Relaxed crystal structures

RhHgCd (P4/mmm), relaxed in r2SCAN:
{"group": "P4/mmm", "cell": {"a": 4.568, "c": 6.033}, "sites": [["Rh", "2g", 0, 0, 0.2497], ["Cd", "2f", 0, 0.5, 0], ["Hg", "2e", 0, 0.5, 0.5]]}

RhCd2 (I4/mmm), relaxed in r2SCAN:
{"group": "I4/mmm", "cell": {"a": 3.179, "c": 10.593}, "sites": [["Rh", "2a", 0, 0, 0], ["Cd", "4e", 0, 0, 0.3483]]}

RhHgCd (I4/mmm), relaxed in r2SCAN:
{"group": "I4/mmm", "cell": {"a": 4.558, "c": 12.112}, "sites": [["Rh", "4e", 0, 0, 0.1224], ["Hg", "4c", 0, 0.5, 0], ["Cd", "4d", 0, 0.5, 0.25]]}

RhCdZn (P4/mmm), relaxed in r2SCAN:
{"group": "P4/mmm", "cell": {"a": 4.327, "c": 5.964}, "sites": [["Rh", "2g", 0, 0, 0.2257], ["Zn", "2f", 0, 0.5, 0], ["Cd", "2e", 0, 0.5, 0.5]]}

RhHgCd (Pmmm), relaxed in r2SCAN:
{"group": "Pmmm", "cell": {"a": 4.532, "b": 4.557, "c": 3.039}, "sites": [["Rh", "1a", 0, 0, 0], ["Cd", "1d", 0.5, 0, 0.5], ["Hg", "1g", 0, 0.5, 0.5]]}

RhCd2 (P4/mmm), relaxed in PBE:
{"group": "P4/mmm", "cell": {"a": 4.589, "c": 3.052}, "sites": [["Rh", "1a", 0, 0, 0], ["Cd", "2e", 0, 0.5, 0.5]]}
